Relaxed structures: Fr2HfH6

In Fr2HfH6, every Hf atom was replaced by Ti, Zr or Sn. Each began in the structure of Fr2HfH6, and the atoms and the lattice relaxed within its symmetry.

Fr2HfH6 (P-3m1), relaxed in SCAN (VASP):
{"group": "P-3m1", "cell": {"a": 6.499, "c": 5.049}, "sites": [["Fr", "2d", "1/3", "2/3", 0.6967], ["H", "6i", 0.1459, 0.2918, 0.2081], ["Hf", "1a", 0, 0, 0]]}

Fr2TiH6 (P-3m1), relaxed in PBEsol (VASP):
{"group": "P-3m1", "cell": {"a": 6.286, "c": 4.824}, "sites": [["Fr", "2d", "1/3", "2/3", 0.6989], ["H", "6i", 0.143, 0.286, 0.1991], ["Ti", "1a", 0, 0, 0]]}

Fr2TiH6 (P-3m1), relaxed in r2SCAN (VASP):
{"group": "P-3m1", "cell": {"a": 6.379, "c": 5.09}, "sites": [["Fr", "2d", "1/3", "2/3", 0.6972], ["H", "6i", 0.139, 0.2781, 0.1937], ["Ti", "1a", 0, 0, 0]]}

Fr2ZrH6 (P-3m1), relaxed in PBEsol (VASP):
{"group": "P-3m1", "cell": {"a": 6.537, "c": 4.726}, "sites": [["Fr", "2d", "1/3", "2/3", 0.7022], ["H", "6i", 0.1513, 0.3025, 0.2155], ["Zr", "1a", 0, 0, 0]]}

Fr2ZrH6 (P-3m1), relaxed in r2SCAN (VASP):
{"group": "P-3m1", "cell": {"a": 6.631, "c": 5.032}, "sites": [["Fr", "2d", "1/3", "2/3", 0.6962], ["H", "6i", 0.1475, 0.295, 0.2086], ["Zr", "1a", 0, 0, 0]]}

Fr2SnH6 (P-3m1), relaxed in PBEsol (VASP):
{"group": "P-3m1", "cell": {"a": 6.162, "c": 4.885}, "sites": [["Fr", "2d", "1/3", "2/3", 0.7171], ["H", "6i", 0.1463, 0.2927, 0.2145], ["Sn", "1a", 0, 0, 0]]}

Fr2SnH6 (P-3m1), relaxed in r2SCAN (VASP):
{"group": "P-3m1", "cell": {"a": 6.273, "c": 5.061}, "sites": [["Fr", "2d", "1/3", "2/3", 0.7141], ["H", "6i", 0.1429, 0.2858, 0.207], ["Sn", "1a", 0, 0, 0]]}

Fr2SnH6 (P-3m1), relaxed in SCAN (VASP):
{"group": "P-3m1", "cell": {"a": 6.258, "c": 5.036}, "sites": [["Fr", "2d", "1/3", "2/3", 0.7151], ["H", "6i", 0.1434, 0.2868, 0.2078], ["Sn", "1a", 0, 0, 0]]}

Fr2TiH6 (P-3m1), held on the lattice of Fr2HfH6, relaxed in HSE06 (VASP):
{"group": "P-3m1", "cell": {"a": 6.547, "c": 5.163}, "sites": [["Fr", "2d", "1/3", "2/3", 0.7056], ["H", "6i", 0.1353, 0.2706, 0.1909], ["Ti", "1a", 0, 0, 0]]}

Fr2TiH6 (P-3m1), held on the lattice of Fr2HfH6, relaxed in PBEsol (VASP):
{"group": "P-3m1", "cell": {"a": 6.432, "c": 4.83}, "sites": [["Fr", "2d", "1/3", "2/3", 0.6979], ["H", "6i", 0.1403, 0.2807, 0.1982], ["Ti", "1a", 0, 0, 0]]}

Fr2TiH6 (P-3m1), held on the lattice of Fr2HfH6, relaxed in r2SCAN (VASP):
{"group": "P-3m1", "cell": {"a": 6.539, "c": 5.071}, "sites": [["Fr", "2d", "1/3", "2/3", 0.7025], ["H", "6i", 0.1364, 0.2729, 0.1935], ["Ti", "1a", 0, 0, 0]]}
